Relaxed surfaces of Ca2Au6Si3 (R-3c)

Miller indices refer to the conventional cell with roughly a = 8.2 Å, c = 21.4 Å. A slab's termination, or an adsorbate's site, needn't be the most stable one. Unless it was free, the lattice is the bulk crystal's, which may come from another functional.

A (01-12) slab (48 Au, 16 Ca and 24 Si atoms), relaxed in r2SCAN:
88
Lattice="8.2778 0 0 0 16.9205 0 0 0 26.8508" pbc="T T F"
Si 6.762 4.24 7.66
Si 5.271 16.809 7.798
Au 6.648 1.844 8.293
Au 2.462 5.467 8.44
Au 5.262 6.021 8.399
Au 1.9 9.656 8.372
Au 2.411 14.009 8.425
Au 1.317 1.362 8.472
Si 0.684 3.724 8.469
Si 2.985 16.402 8.45
Si 3.42 7.739 8.576
Si 1.01 11.946 8.62
Au 5.271 14.466 8.66
Au 7.402 10.254 8.787
Ca 3.955 2.769 9.225
Ca 8.214 7.034 9.271
Ca 4.271 11.276 9.325
Ca 8.161 15.437 9.257
Au 5.558 8.525 9.806
Au 6.883 12.761 9.992
Au 6.727 4.27 10.185
Au 5.579 0.088 10.285
Au 2.745 0.2 10.803
Au 1.25 4.409 10.825
Au 2.888 8.576 10.871
Au 1.335 12.861 10.87
Ca 8.169 1.655 11.376
Ca 4.157 5.842 11.386
Ca 4.161 14.336 11.495
Ca 0.046 10.095 11.554
Si 4.924 9.403 12.242
Au 2.926 2.728 12.327
Au 1.138 6.986 12.324
Au 6.684 7.631 12.34
Si 7.523 13.577 12.339
Si 7.487 5.247 12.356
Au 2.996 11.225 12.376
Au 5.73 11.774 12.434
Au 1.181 15.42 12.385
Si 4.853 0.96 12.462
Au 5.624 3.335 12.551
Au 6.752 15.933 12.592
Si 1.548 4.521 13.392
Si 2.648 8.738 13.399
Si 2.591 0.25 13.459
Si 1.491 12.954 13.451
Au 6.792 1.437 14.299
Au 5.665 5.759 14.259
Si 7.563 3.811 14.388
Au 6.687 9.918 14.416
Au 1.213 2.044 14.523
Au 2.958 6.272 14.465
Si 4.894 8.115 14.511
Au 1.142 10.467 14.475
Au 5.732 14.061 14.511
Au 3.001 14.706 14.526
Si 4.93 16.445 14.495
Si 7.492 12.289 14.609
Ca 4.093 11.597 15.297
Ca 8.256 7.356 15.356
Ca 4.248 3.116 15.474
Ca 8.26 15.85 15.465
Au 2.889 0.363 16.026
Au 1.394 4.572 16.048
Au 2.804 8.831 15.981
Au 1.25 13.116 15.979
Au 6.838 4.683 16.566
Au 5.69 0.502 16.666
Au 5.533 8.931 16.859
Au 6.858 13.167 17.045
Ca 8.146 10.416 17.526
Ca 0.184 2.002 17.626
Ca 4.255 6.255 17.594
Ca 4.203 14.658 17.58
Au 5.014 11.438 18.064
Au 7.145 7.227 18.19
Si 3.129 9.746 18.23
Si 0.719 13.953 18.274
Si 3.455 1.048 18.381
Au 2.822 3.409 18.379
Si 1.154 5.29 18.401
Au 1.728 7.683 18.426
Au 1.677 16.225 18.411
Au 2.238 12.036 18.478
Au 7.154 15.671 18.451
Au 5.769 2.927 18.557
Si 7.146 4.883 19.053
Si 5.655 0.531 19.191

A (01-12) slab (24 Au, 8 Ca and 12 Si atoms), relaxed in r2SCAN with the first 18 atoms held:
44
Lattice="8.2778 0 0 0 8.4602 0 0 0 25.948" pbc="T T F"
Au 2.746 0.322 10.764
Au 1.393 4.552 10.764
Ca 0 1.7 11.508
Ca 4.139 5.93 11.508
Au 2.908 2.787 12.338
Au 1.231 7.017 12.338
Si 4.878 0.994 12.369
Si 7.539 5.224 12.369
Au 5.654 3.347 12.523
Au 6.762 7.578 12.523
Si 2.661 0.271 13.425
Si 1.478 4.501 13.425
Au 6.762 1.424 14.328
Au 5.654 5.654 14.328
Au 1.231 1.985 14.513
Si 7.539 3.778 14.481
Au 2.908 6.215 14.513
Si 4.878 8.008 14.481
Si 7.006 4.224 7.669
Si 5.411 8.454 7.669
Au 6.831 1.851 8.326
Au 5.585 6.081 8.326
Au 1.461 1.536 8.45
Si 0.984 3.918 8.411
Au 2.678 5.766 8.45
Si 3.155 8.148 8.411
Ca 4.112 2.859 9.285
Ca 0.027 7.089 9.285
Au 5.574 0.044 10.188
Au 6.843 4.275 10.188
Ca 4.143 3.131 15.318
Ca 8.274 7.361 15.318
Au 2.92 0.375 16
Au 1.219 4.605 16
Au 5.666 0.33 16.792
Au 6.751 4.56 16.792
Ca 8.204 1.938 17.53
Ca 4.212 6.168 17.53
Au 5.109 2.836 18.072
Au 7.308 7.067 18.072
Si 3.185 1.34 18.254
Si 0.954 5.57 18.254
Au 2.342 3.605 18.467
Au 1.797 7.835 18.467

A (10-14) slab (36 Au, 12 Ca and 18 Si atoms), relaxed in r2SCAN:
66
Lattice="8.2778 0 0 0 11.8363 0 0 0 26.8368" pbc="T T F"
Ca 3.971 1.138 7.8
Ca 4.307 7.056 7.8
Au 2.502 3.887 8.013
Au 5.137 4.023 7.976
Au 5.775 9.805 8.013
Au 3.141 9.941 7.976
Si 0.825 2.063 8.383
Si 7.452 7.982 8.383
Au 6.76 0.392 9.112
Au 1.518 6.31 9.112
Si 6.926 2.942 9.15
Au 7.006 5.701 9.239
Si 1.351 8.86 9.15
Au 1.272 11.619 9.239
Si 0.739 4.073 9.946
Si 7.538 9.991 9.946
Au 2.581 2.016 10.387
Au 5.697 7.934 10.387
Ca 4.086 4.935 10.7
Ca 4.192 10.853 10.7
Au 5.328 2.004 10.884
Au 2.95 7.922 10.884
Au 7.079 4.071 11.699
Au 1.199 9.989 11.699
Ca 8.264 1.075 11.931
Ca 0.014 6.993 11.931
Au 1.545 3.908 12.294
Au 6.732 9.826 12.294
Si 3.429 1.92 12.707
Si 4.849 7.839 12.707
Au 5.546 0.326 13.336
Au 2.731 6.244 13.336
Si 5.666 2.959 13.418
Si 2.612 8.877 13.418
Au 5.546 5.592 13.5
Au 2.731 11.51 13.5
Si 3.429 3.998 14.13
Si 4.849 9.916 14.13
Au 1.545 2.01 14.543
Au 6.732 7.928 14.543
Ca 8.264 4.843 14.906
Ca 0.014 10.762 14.906
Au 7.079 1.847 15.137
Au 1.199 7.765 15.137
Au 5.328 3.914 15.952
Au 2.95 9.832 15.952
Ca 4.086 0.983 16.137
Ca 4.192 6.901 16.137
Au 2.581 3.902 16.45
Au 5.697 9.82 16.45
Si 0.739 1.845 16.891
Si 7.538 7.763 16.891
Au 7.006 0.218 17.598
Au 1.272 6.136 17.598
Si 6.926 2.976 17.687
Au 6.76 5.526 17.725
Si 1.351 8.894 17.687
Au 1.518 11.445 17.725
Si 0.825 3.855 18.454
Si 7.452 9.773 18.454
Au 2.502 2.032 18.824
Au 5.775 7.95 18.824
Au 5.137 1.895 18.861
Au 3.141 7.813 18.861
Ca 3.971 4.78 19.037
Ca 4.307 10.698 19.037

A (10-10) slab (60 Au, 20 Ca and 30 Si atoms), relaxed in r2SCAN:
110
Lattice="8.2778 0 0 0 20.9431 0 0 0 26.7979" pbc="T T F"
Si 4.834 5.194 7.684
Si 3.444 15.666 7.684
Au 2.87 3.755 8.428
Au 5.408 14.227 8.428
Au 5.667 3.115 8.512
Au 2.899 6.515 8.532
Au 5.484 10.172 8.507
Au 2.611 13.587 8.512
Au 5.379 16.987 8.532
Au 2.794 20.644 8.507
Au 5.545 0.315 8.729
Si 1.508 1.768 8.749
Ca 8.264 4.993 8.71
Au 2.733 10.787 8.729
Si 6.77 12.24 8.749
Ca 0.014 15.464 8.71
Au 5.725 7.196 8.777
Ca 0.01 8.998 8.795
Au 2.552 17.667 8.777
Ca 8.267 19.469 8.795
Si 7.508 1.739 9.476
Si 3.596 8.649 9.542
Si 0.769 12.211 9.476
Si 4.682 19.121 9.542
Au 1.599 7.433 10.826
Au 6.679 17.904 10.826
Au 1.401 0.327 10.949
Au 1.489 3.225 10.915
Au 6.877 10.799 10.949
Au 6.789 13.696 10.915
Ca 4.172 1.654 11.041
Ca 4.233 5.303 11.047
Ca 4.105 12.125 11.041
Ca 4.044 15.775 11.047
Au 6.921 3.51 11.144
Au 7.187 6.656 11.126
Si 5.645 8.659 11.095
Au 1.356 13.981 11.144
Au 1.091 17.127 11.126
Si 2.633 19.131 11.095
Au 1.336 10.393 11.201
Au 6.942 20.865 11.201
Si 0.867 5.293 12.095
Si 7.411 15.764 12.095
Si 3.346 8.782 12.209
Si 4.932 19.253 12.209
Au 5.442 7.223 13.333
Au 5.506 10.133 13.272
Au 2.836 17.694 13.333
Au 2.771 20.605 13.272
Ca 0.064 1.849 13.386
Au 2.7 3.784 13.408
Si 6.936 5.236 13.399
Au 2.7 6.687 13.39
Ca 0.064 8.623 13.412
Ca 8.214 12.321 13.386
Au 5.578 14.256 13.408
Si 1.341 15.707 13.399
Au 5.578 17.159 13.39
Ca 8.214 19.094 13.412
Au 5.506 0.339 13.526
Au 5.442 3.249 13.465
Au 2.771 10.81 13.526
Au 2.836 13.721 13.465
Si 3.346 1.69 14.589
Si 4.932 12.162 14.589
Si 0.867 5.179 14.703
Si 7.411 15.65 14.703
Au 1.336 0.078 15.597
Au 6.942 10.55 15.597
Si 5.645 1.812 15.703
Au 7.187 3.816 15.672
Au 6.921 6.962 15.654
Si 2.633 12.284 15.703
Au 1.091 14.287 15.672
Au 1.356 17.434 15.654
Ca 4.233 5.168 15.751
Ca 4.172 8.818 15.757
Au 1.401 10.144 15.849
Ca 4.044 15.64 15.751
Ca 4.105 19.29 15.757
Au 6.877 20.616 15.849
Au 1.489 7.247 15.883
Au 6.789 17.718 15.883
Au 1.599 3.039 15.971
Au 6.679 13.51 15.971
Si 3.596 1.823 17.256
Si 7.508 8.732 17.322
Si 4.682 12.294 17.256
Si 0.769 19.204 17.322
Ca 0.01 1.474 18.003
Au 5.725 3.276 18.021
Si 1.508 8.703 18.049
Ca 8.267 11.945 18.003
Au 2.552 13.747 18.021
Si 6.77 19.175 18.049
Ca 8.264 5.479 18.088
Au 5.545 10.156 18.069
Ca 0.014 15.95 18.088
Au 2.733 20.628 18.069
Au 5.484 0.299 18.291
Au 2.899 3.957 18.266
Au 5.667 7.356 18.286
Au 2.794 10.771 18.291
Au 5.379 14.428 18.266
Au 2.611 17.828 18.286
Au 2.87 6.716 18.37
Au 5.408 17.188 18.37
Si 4.834 5.277 19.114
Si 3.444 15.749 19.114

A (11-26) slab (48 Au, 16 Ca and 24 Si atoms), relaxed in r2SCAN:
88
Lattice="11.8363 0 0 -5.7891 13.1168 0 0 0 24.9303" pbc="T T F"
Si 4.256 2.073 7.41
Si 9.883 0.413 7.871
Au 6.643 2.915 7.949
Si 9.106 2.793 8.063
Au -0.1 2.888 8.117
Au -0.64 7.593 8.054
Au -3.735 11.168 8.238
Ca 4.878 10.123 8.349
Ca -0.784 10.482 8.26
Au 2.191 11.7 8.317
Au 4.262 7.113 8.414
Ca 1.467 5.666 8.509
Ca 7.096 5.832 8.548
Au 1.893 8.971 8.648
Au 0.349 0.176 8.71
Au 5.71 0.338 8.734
Au 4.273 4.252 8.667
Si 3.141 0.179 8.795
Si 2.18 2.454 8.824
Au -1.67 4.94 9.042
Au -3.359 8.674 9.073
Si 8.033 0.964 9.443
Si -1.747 7.108 10.241
Au 4.241 12.433 10.348
Au 8.174 3.404 10.523
Au 6.054 8.095 10.517
Si 3.197 8.023 10.612
Si 4.24 5.729 10.716
Au 2.304 3.888 10.914
Au -1.522 12.243 10.865
Au 2.173 1.072 11.028
Ca -0.8 2.199 11.02
Ca 5.148 2.303 11.03
Au 0.583 7.828 10.968
Ca -4.544 11.039 11.116
Ca 1.388 11.007 11.217
Au -1.651 9.48 11.38
Au -0.115 5.146 11.697
Au 6.498 5.409 11.68
Si 8.108 7.511 11.697
Au 4.301 9.941 11.692
Si 9.133 5.245 11.812
Au 8.132 0.919 11.89
Si 2.164 6.188 12.148
Si 4.399 12.38 12.782
Au 4.22 4.533 13.041
Si 3.219 0.207 13.118
Au 0.631 0.306 13.233
Au 2.262 8.628 13.238
Si -1.545 11.057 13.233
Au 5.854 0.043 13.25
Au -3.622 9.089 13.551
Ca 5.176 7.562 13.713
Ca -0.729 7.529 13.814
Ca 7.204 3.149 13.901
Ca 1.316 3.252 13.91
Au -1.657 4.379 13.903
Au 10.049 1.564 14.016
Au 5.98 10.741 13.962
Au 8.085 6.325 14.065
Si 2.323 12.84 14.215
Si 3.367 10.545 14.318
Au 4.178 2.048 14.407
Au 0.509 10.474 14.413
Au 2.322 6.136 14.582
Si -3.526 11.461 14.689
Si 4.319 4.487 15.487
Au 2.186 0.512 15.888
Au -1.914 9.895 15.857
Si 10.172 2.998 16.106
Si 9.211 5.273 16.135
Au 6.642 5.114 16.197
Au 0.167 5.276 16.22
Au 8.08 1.2 16.263
Au 4.67 9.598 16.283
Ca -0.533 12.736 16.382
Ca 5.097 12.902 16.422
Au 2.301 11.456 16.516
Au 4.372 6.869 16.613
Ca 1.685 8.446 16.581
Au -1.538 7.401 16.692
Ca 7.347 8.087 16.671
Au 0.616 2.564 16.813
Si 3.246 2.658 16.867
Au -4.633 10.975 16.877
Au 5.71 2.537 16.981
Si 2.47 5.039 17.059
Si 8.097 3.378 17.52
